Relaxed structures: amorphous Si70Ca24Ba6 oxynitride with 68% N

A learned potential made each cell by melting and quenching, and DFT then relaxed it at 0 K.

A cell of the glass, with its volume free (Ba3Ca10N38O18Si31), relaxed in r2SCAN+rVV10:
100
Lattice="10.9572 0 0 0 10.9572 0 0 0 10.9572" pbc="T T T"
N 6.449 3.515 0.109
N 5.988 9.032 0.057
Si 4.717 10.45 0.209
N 5.795 0.824 0.351
N 3.886 3.316 0.412
O 9.127 2.984 0.581
N 0.935 3.406 0.767
N 8.87 9.23 0.825
Si 5.347 2.345 0.919
O 4.88 5.789 0.87
Ca 1.539 9.369 0.873
N 7.841 6.852 1.014
Si 9.547 7.642 1.011
Si 3.233 6.298 1.127
Si 7.272 8.57 1.137
N 3.344 10.878 1.103
N 3.169 7.93 1.4
Si 10.431 3.301 1.57
Ba 8.123 0.606 1.858
N 10.527 7.318 2.329
O 10.395 1.821 2.37
N 2.577 5.36 2.37
N 5.59 2.812 2.542
Ca 6.409 5.393 2.526
O 9.888 4.535 2.564
O 6.835 9.104 2.637
Si 3.187 10.896 2.745
Ca 2.72 3.142 2.752
Si 3.674 8.067 3.023
N 1.494 10.839 3.07
Si 10.214 5.997 3.312
O 4.942 7.056 3.294
N 4.191 9.679 3.414
Si 0.316 1.029 3.582
O 3.802 1.263 3.683
Si 5.405 1.768 3.805
Si 2.114 6.047 3.809
Si 5.847 9.67 3.873
N 6.444 0.379 4.021
Ca 0.173 8.935 3.961
N 2.359 7.701 4.127
O 1.035 2.329 4.265
O 0.554 5.59 4.274
O 9.145 6.465 4.507
N 10.241 0.099 4.589
O 6.671 5.013 4.678
O 2.898 5.254 5.029
N 5.894 8.874 5.33
N 5.924 2.347 5.365
Ca 5.224 6.696 5.382
Si 7.145 1.107 5.491
Ca 0.092 3.699 5.792
Si 6.237 3.99 5.807
Ba 2.435 0.596 5.853
Si 9.455 0.424 6.033
N 8.588 1.991 5.982
Si 9.351 7.044 6.074
O 10.615 8.087 6.07
Ca 1.828 7.663 6.44
N 7.782 10.663 6.363
N 4.814 4.638 6.583
Si 3.099 4.695 6.556
O 8.078 7.958 6.631
Si 6.941 9.165 6.555
N 2.312 3.235 6.759
N 9.606 5.796 7.17
N 7.073 4.062 7.364
N 2.791 9.436 7.535
N 10.15 0.677 7.589
N 2.598 5.894 7.721
Si 9.009 1.961 7.776
O 9.834 3.419 7.872
Si 8.606 4.664 7.897
Si 5.412 3.981 8.066
N 6.045 9.261 8.083
Si 2.916 2.555 8.221
Si 4.254 9.122 8.31
N 2.166 1.088 8.407
N 4.621 2.518 8.372
Ca 6.034 0.808 8.936
Ba 9.571 9.25 8.88
Si 2.415 10.506 8.914
Si 3.584 6.114 9.095
N 4.454 7.589 9.061
N 8.143 1.938 9.245
Ca 0.381 5.453 9.162
N 4.97 5.08 9.268
O 1.964 3.436 9.36
O 7.364 7.253 9.352
Si 6.031 8.162 9.517
Ca 0.371 1.583 9.617
N 8.426 4.797 9.634
N 4.019 10.281 9.58
O 1.063 10.104 9.773
Si 7.998 3.264 10.335
Si 8.366 6.363 10.34
N 9.974 6.97 10.419
N 2.589 5.681 10.548
Si 5.075 4.506 10.825
Si 2.321 3.927 10.897

A cell of the glass, with its volume free (Ba2Ca11N38O18Si31), relaxed in r2SCAN+rVV10:
100
Lattice="10.8478 0 0 0 10.8478 0 0 0 10.8478" pbc="T T T"
Ca 7.12 5.445 0.141
Si 10.479 8.286 0.15
N 0.978 4.517 0.52
N 9.613 6.726 0.537
O 5.559 10.179 0.548
O 5.576 2.806 0.724
Si 2.654 4.558 0.708
N 3.125 6.258 0.684
O 7.907 9.009 0.948
Ca 9.906 3.051 1.028
Si 4.686 6.928 1.151
N 0.197 9.294 1.443
Si 3.08 1.68 1.626
O 9.376 0.663 1.775
N 5.414 5.504 1.762
N 8.448 4.511 1.898
N 3.317 3.477 1.963
Si 5.04 3.868 2.012
Si 9.116 6.009 2.024
O 1.473 1.465 2.067
N 4.254 8.279 2.118
Si 5.008 9.813 2.101
Ca 1.911 7.925 2.43
N 4.115 0.544 2.54
Ca 6.917 1.306 2.477
O 7.795 7.054 2.543
Si 10.111 10.23 2.545
Si 7.702 8.712 2.573
N 6.415 9.656 3.08
N 10.296 6.137 3.282
N 5.705 3.325 3.436
N 9.156 9.024 3.447
O 0.131 3.136 3.53
Si 0.895 1.655 3.63
Ca 6.929 5.357 3.676
O 2.457 9.842 3.819
N 0.041 0.159 3.931
Si 3.454 0.271 4.148
Si 10.096 7.651 4.158
Si 10.648 4.669 4.266
N 0.746 8.198 4.565
N 2.287 1.558 4.697
N 7.089 1.409 4.814
Si 1.116 9.794 4.818
Ca 3.058 4.043 4.873
Ca 4.932 8.223 4.903
Si 6.178 2.88 4.97
O 9.197 4.365 4.997
O 1.062 5.016 5.179
N 4.564 10.482 5.205
O 4.402 5.764 5.419
Ca 8.86 10.781 5.545
O 9.388 7.198 5.555
Si 5.781 0.647 5.675
N 6.698 6.956 5.767
N 6.688 4.244 5.917
N 4.978 2.185 5.982
Si 1.661 1.089 6.391
Si 8.342 4.285 6.379
Si 5.71 5.714 6.394
N 1.371 10.273 6.395
Si 8.13 7.168 6.612
N 0.511 2.168 6.889
O 6.55 0.028 6.996
Ba 0.713 7.285 7.264
O 2.934 1.397 7.425
O 3.471 3.859 7.423
N 8.291 8.738 7.353
Si 4.243 2.377 7.454
N 8.921 3.169 7.533
N 8.411 5.667 7.457
N 5.384 8.582 7.729
N 9.193 0.417 7.823
Si 6.749 9.443 7.797
Si 10.067 1.848 7.884
N 5.152 5.844 8.152
Si 9.013 4.531 8.668
Si 3.816 4.91 8.651
Si 9.001 9.812 8.655
N 5.119 2.097 8.849
O 2.377 5.715 8.819
Ca 7.386 1.773 8.876
Ca 1.322 3.474 8.914
Si 4.992 7.472 8.904
Ba 3.656 10.373 8.929
N 10.493 5.107 9.103
N 3.431 7.96 9.31
N 7.316 9.938 9.373
O 10.485 2.046 9.523
N 10.173 9.313 9.689
O 8.059 3.896 9.826
N 3.646 4.035 10.123
Si 2.47 6.916 10.071
Si 4.417 2.505 10.328
N 0.895 7.268 10.377
N 5.821 7.56 10.535
Si 0.045 5.754 10.588
Si 6.671 9.118 10.733
Ca 0.395 0.325 10.804
N 3.171 1.433 10.824

A cell of the glass, with its volume free (Ba3Ca10N38O18Si31), relaxed in r2SCAN+rVV10:
100
Lattice="10.9707 0 0 0 10.9707 0 0 0 10.9707" pbc="T T T"
N 0.161 1.552 0.011
Si 3.182 5.89 0.178
Ca 2.007 9.199 0.185
Ca 2.442 2.147 0.48
Si 7.707 3.534 0.526
N 1.861 6.931 0.515
N 6.651 8.892 0.461
N 4.735 6.605 0.623
O 6.784 0.771 0.829
N 3.073 4.383 0.935
N 6.531 4.536 0.943
N 4.429 10.545 1.037
N 9.183 3.414 1.279
Si 6.123 10.295 1.288
Si 10.222 1.878 1.408
N 9.215 8.263 1.479
O 10.931 5.423 1.703
O 0.504 9.813 1.689
Si 5.798 5.784 1.828
Si 7.586 8.271 1.839
N 9.319 0.577 1.873
Si 1.211 6.467 1.955
Si 10.167 4.198 2.47
N 6.699 7.018 2.528
Si 10.4 8.822 2.482
Si 3.257 4.438 2.588
N 0.161 2.813 2.656
N 7.078 9.897 2.754
O 4.829 4.944 2.967
N 0.644 7.699 3.03
N 2.334 5.844 3.197
Si 8.561 10.91 3.207
N 2.888 2.944 3.331
Ba 4.997 1.383 3.4
Ca 1.369 10.303 3.746
Ca 5.305 8.507 3.794
Si 1.318 2.605 3.929
O 9.572 4.805 3.86
N 9.759 9.694 3.917
Si 1.63 7.002 4.211
O 8.219 1.063 4.336
O 3.484 10.443 4.568
O 0.941 1.213 4.671
Ca 7.517 2.991 5.146
O 1.084 3.708 5.116
N 8.762 7.304 5.195
Si 9.475 5.707 5.257
N 5.564 6.793 5.271
N 2.27 8.189 5.348
O 5.381 2.772 5.382
N 0.52 6.355 5.38
Si 9.302 8.928 5.437
Ca 4.363 4.672 5.456
O 7.813 5.167 5.62
Si 7.205 6.695 5.711
Si 3.291 9.556 5.935
Ca 9.917 0.817 6.078
Si 0.819 4.828 6.212
O 8.33 9.965 6.181
Si 0.918 7.767 6.363
N 4.859 9.286 6.486
N 10.137 4.806 6.641
N 10.655 8.89 6.556
Si 5.242 7.672 6.725
O 2.306 10.277 7.077
N 2.205 4.948 7.189
Ba 4.382 1.31 7.282
N 8.276 2.593 7.26
N 6.889 7.412 7.285
O 3.995 6.933 7.466
Si 9.071 4.072 7.762
N 1.162 7.361 7.988
Ca 7.15 9.791 8.014
Si 2.586 6.437 8.084
O 0.629 1.039 8.197
O 4.341 3.615 8.234
Si 10.643 8.514 8.333
Si 2.84 4.082 8.636
N 8.185 5.217 8.644
Si 7.868 6.866 8.628
Si 1.593 10.687 8.592
Si 8.565 2.074 8.872
N 9.2 7.89 8.901
N 9.968 3.127 9.016
N 8.342 0.457 9.317
N 0.481 9.61 9.292
N 5.614 0.263 9.396
Si 0.392 2.213 9.425
N 1.807 3.095 9.409
Ca 5.904 4.682 9.527
N 3.046 5.61 9.471
N 2.822 0.048 9.705
O 6.573 6.965 9.72
O 4.437 8.78 9.918
N 7.34 2.678 10.069
Ba 10.707 5.603 10.069
Si 6.915 0.967 10.174
Si 4.335 10.489 10.232
Si 5.552 7.825 10.685
Ca 9.758 10.247 10.893

A cell of the glass, with its volume free (Ba3Ca11N38O17Si30), relaxed in r2SCAN+rVV10:
99
Lattice="10.8772 0 0 0 10.8772 0 0 0 10.8772" pbc="T T T"
Si 9.139 1.554 0.198
O 9.403 8.735 0.195
O 4.767 9.094 0.243
O 4.438 0.969 0.283
Si 2.983 1.598 0.414
N 1.072 8.023 0.37
Si 6.351 8.984 0.444
N 5.333 5.343 0.506
O 3.155 3.345 0.645
Si 1.558 6.484 0.876
N 6.733 7.386 0.884
N 0.12 5.438 0.964
N 7.777 1.15 1.121
N 10.459 2.063 1.242
Si 10.68 8.667 1.291
Ba 8.417 3.978 1.823
Si 5.72 6.391 1.837
N 2.294 1.154 1.944
O 6.654 9.747 1.89
O 0.108 10.177 1.928
Si 0.511 0.921 2.095
Ca 4.192 10.169 2.217
Si 7.232 0.353 2.434
Ca 1.425 3.567 2.546
Si 10.829 6.087 2.587
N 1.812 6.321 2.617
N 10.248 7.701 2.651
O 6.73 5.672 2.931
O 4.665 7.162 2.855
O 5.753 0.921 3.056
N 10.482 4.77 3.595
O 8.206 0.039 3.667
Si 2.39 0.941 3.764
N 0.686 1.304 3.792
Ba 8.035 8.32 3.888
O 4.957 4.336 4.082
Si 2.158 6.09 4.241
Ca 0.788 9.242 4.22
N 2.817 10.292 4.228
Si 6.334 5.179 4.499
Si 4.698 7.398 4.519
Si 5.339 1.393 4.576
N 3.651 2 4.574
N 2.249 4.389 4.594
O 5.321 8.887 4.666
Ca 9.644 1.153 4.989
Si 3.751 3.667 5.006
Si 0.372 4.639 5.102
O 7.789 4.897 5.126
N 3.126 7.191 5.136
N 6.426 2.381 5.408
N 0.813 6.303 5.442
N 5.831 6.51 5.389
N 5.389 0.175 5.805
N 9.837 9.902 5.873
N 10.651 3.527 6.177
Si 5.617 9.461 6.201
Ca 8.182 3.257 6.469
Si 1.899 7.181 6.46
O 4.208 4.019 6.559
O 1.198 8.652 6.6
Ca 3.154 0.33 6.659
Si 6.295 1.286 6.788
N 7.18 8.89 6.845
Si 8.492 10.024 6.982
Ca 7.7 6.304 7.061
N 7.878 0.724 7.187
Si 0.006 9.65 7.224
Ca 4.681 6.305 7.42
N 4.795 9.116 7.658
Si 10.723 3.837 7.825
N 2.554 6.791 7.93
N 0.978 10.817 7.916
N 5.15 1.793 7.993
Si 5.017 3.478 7.976
O 9.186 4.535 8.121
N 6.599 4.188 8.152
N 9.508 9.133 8.267
Si 6.295 8.711 8.47
O 10.787 2.407 8.63
N 0.808 4.874 8.709
Si 2.361 5.453 8.914
N 6.251 7.096 8.938
N 3.882 4.389 9.029
Si 0.467 0.926 9.183
Si 7.943 4.105 9.279
Ba 2.787 9.214 9.584
N 7.176 9.592 9.838
Si 9.009 9.742 9.81
Ca 10.084 6.528 9.919
N 9.851 0.336 10.031
Ca 6.347 1.203 10.015
N 1.805 1.317 10.14
N 8.387 2.752 10.111
N 8.051 5.457 10.297
Si 6.623 6.301 10.388
Ca 0.765 3.476 10.56
N 2.64 5.81 10.631
Si 3.902 4.649 10.746

A cell of the glass, with its volume free (Ba2Ca11N38O18Si31), relaxed in r2SCAN+rVV10:
100
Lattice="10.8686 0 0 0 10.8686 0 0 0 10.8686" pbc="T T T"
Si 1.667 6.214 0.078
Si 7.616 10.659 0.142
O 6.151 0.524 0.257
N 3.385 5.925 0.279
N 1.247 7.858 0.371
N 0.225 0.249 0.73
Ca 2.696 3.627 0.903
Si 2.587 8.755 0.916
O 9.02 7.337 0.96
Si 7.85 8.415 1.106
O 4.483 2.279 1.235
O 0.871 5.287 1.207
Si 9.542 0.381 1.422
N 2.739 10.427 1.499
Si 5.838 1.49 1.622
N 7.11 2.563 1.611
N 8.382 10.015 1.601
Ba 6.061 4.921 1.717
O 6.456 7.949 1.873
Si 1.377 0.523 1.984
O 1.748 2.072 2.307
O 9.13 4.132 2.268
Ca 10.833 7.18 2.414
Si 8.432 2.739 2.578
N 2.92 8.194 2.576
N 9.65 1.486 2.711
N 5.945 0.548 3.032
Si 2.815 9.78 3.217
Ca 0.472 4.096 3.265
O 2.454 5.534 3.416
O 7.551 6.515 3.53
Si 6.232 7.499 3.488
N 1.267 10.559 3.567
Si 3.25 6.907 3.663
N 4.907 6.507 3.839
Si 5.49 10.229 4.215
Si 6.243 1.655 4.335
N 10.083 5.68 4.335
Ca 2.737 1.551 4.441
N 7.896 2.176 4.35
O 5.021 2.686 4.447
N 0.015 8.264 4.424
N 3.84 10.271 4.437
Si 9.502 1.299 4.452
N 6.322 8.812 4.523
Si 8.445 5.841 4.717
Si 0.311 9.83 4.917
O 1.732 3.468 5.046
Ca 3.745 4.481 5.085
N 9.738 10.704 5.132
O 2.871 7.489 5.229
N 10.057 2.656 5.443
N 7.543 4.571 5.391
Si 10.455 6.974 5.381
O 6.161 0.396 5.463
Si 8.421 3.125 5.819
Ca 8.052 9.406 5.911
N 8.73 7.069 5.964
Si 0.776 2.873 6.251
Ca 4.936 7.549 6.378
N 1.188 9.583 6.467
N 1.604 1.446 6.621
Si 1.934 7.964 6.584
N 0.675 6.787 6.725
Si 6.555 4.218 6.854
N 4.854 3.995 7.062
Ca 4.63 0.634 7.162
N 7.575 2.861 7.262
N 0.614 3.996 7.533
Si 1.459 0.081 7.575
Si 8.332 6.626 7.561
N 6.873 5.7 7.735
N 3.067 7.836 7.825
Si 0.254 5.654 7.975
O 7.725 8.145 8.057
N 5.329 9.349 8.235
N 9.582 6.119 8.524
N 2.839 10.608 8.529
Si 4.397 3.394 8.613
Si 3.645 9.139 8.714
O 0.159 0.262 8.759
O 5.157 1.926 8.859
Si 1.291 3.66 9.106
Si 6.471 8.494 9.112
N 2.886 3.149 9.337
Si 6.478 5.468 9.381
N 1.114 5.449 9.488
Ba 10.305 8.616 9.546
Ca 7.241 2.557 9.643
O 5.334 4.331 9.659
N 5.826 6.989 9.83
Si 10.634 1.178 10.109
N 0.215 2.779 10.12
O 7.607 4.848 10.34
Ca 3.779 0.863 10.373
Si 4.261 7.086 10.421
N 7.378 9.11 10.406
N 3.774 8.695 10.478
N 8.89 0.895 10.606
Ca 9.762 4.898 10.86

A cell of the glass, with its volume free (Ba3Ca10N38O18Si31), relaxed in r2SCAN+rVV10:
100
Lattice="10.8821 0 0 0 10.8821 0 0 0 10.8821" pbc="T T T"
O 0.201 2.773 0.011
O 7.19 3.12 0.09
Si 1.787 3.175 0.112
Ca 4.88 3.735 0.124
O 4.447 10.509 0.195
Si 10.502 8.282 0.295
O 9.145 9.63 0.272
Si 5.971 9.726 0.415
Si 8.654 5.688 0.521
Si 5.351 6.721 0.564
N 2.68 1.73 0.676
Si 7.055 1.595 0.811
O 6.987 6.109 0.992
N 9.783 6.907 0.98
N 2.022 4.451 1.128
Si 4.173 0.984 1.178
N 5.2 8.271 1.29
N 0.985 8.537 1.264
N 5.52 1.881 1.419
N 4.35 5.738 1.46
N 8.546 1.181 1.647
Si 8.555 10.357 1.812
N 0.554 0.267 1.927
N 6.942 9.858 1.91
Ca 10.059 2.978 2.125
Si 1.896 1.233 2.218
N 8.783 5.053 2.215
Si 10.172 6.142 2.508
Ca 2.98 7.95 2.616
Si 0.502 9.569 2.553
N 3.507 0.447 2.7
Si 7.281 5.789 2.703
Si 6.145 8.593 2.687
Si 1.92 4.166 2.782
N 9.562 9.415 2.877
Si 4.443 5.422 3.127
N 1.375 2.537 3.185
N 0.655 5.335 3.18
N 7.304 7.457 3.308
N 6.082 4.798 3.39
N 3.283 4.389 3.786
Si 8.819 8.212 3.944
N 1.439 9.227 3.912
O 5.183 9.303 3.858
O 4.339 6.824 3.993
Si 4.478 10.783 3.996
N 9.834 6.846 4.07
O 5.735 0.849 4.526
Ba 10.193 0.634 4.686
Si 10.832 5.551 4.77
O 10.096 4.039 4.868
Ca 3.036 2.365 4.971
N 7.593 3.046 5.01
Si 6.323 4.297 5.03
O 3.405 10.75 5.214
O 8.426 8.943 5.316
Si 2.033 9.715 5.39
Si 6.42 1.888 5.568
Ca 6.368 7.929 5.814
Si 8.995 3.474 5.948
N 5.244 3.144 5.981
N 6.439 5.613 6.01
O 0.754 5.898 6.088
O 2.727 8.46 6.241
Ba 3.328 5.916 6.259
N 0.937 10.535 6.362
N 9.51 2.088 6.752
O 8.864 4.82 6.922
N 6.793 1.439 7.211
N 2.172 2.116 7.173
Ba 10.127 8.093 7.292
Si 7.379 5.489 7.415
Si 1.727 0.458 7.632
Si 5.815 2.899 7.689
N 5.047 8.455 7.694
Si 8.478 1.252 7.82
Si 3.38 8.773 7.786
N 7.455 7.025 8.055
N 3.065 10.401 8.182
Si 3.055 2.707 8.438
N 6.825 4.09 8.386
N 8.762 10.574 8.419
Ca 0.068 3.165 8.484
Ca 5.276 10.86 8.602
N 4.643 2.418 8.781
Si 6.053 7.611 8.841
O 2.587 7.793 8.826
O 0.836 0.707 8.995
O 8.748 2.269 9.172
N 2.296 3.784 9.444
Si 7.95 3.661 9.628
O 10.861 8.435 9.653
N 5.125 6.521 9.822
Si 7.932 10.047 9.752
N 6.673 8.884 9.909
N 8.985 4.887 10.026
Ca 2.013 9.792 10.179
Ca 2.659 6.088 10.338
N 6.923 0.32 10.525
Ca 10.235 0.8 10.567
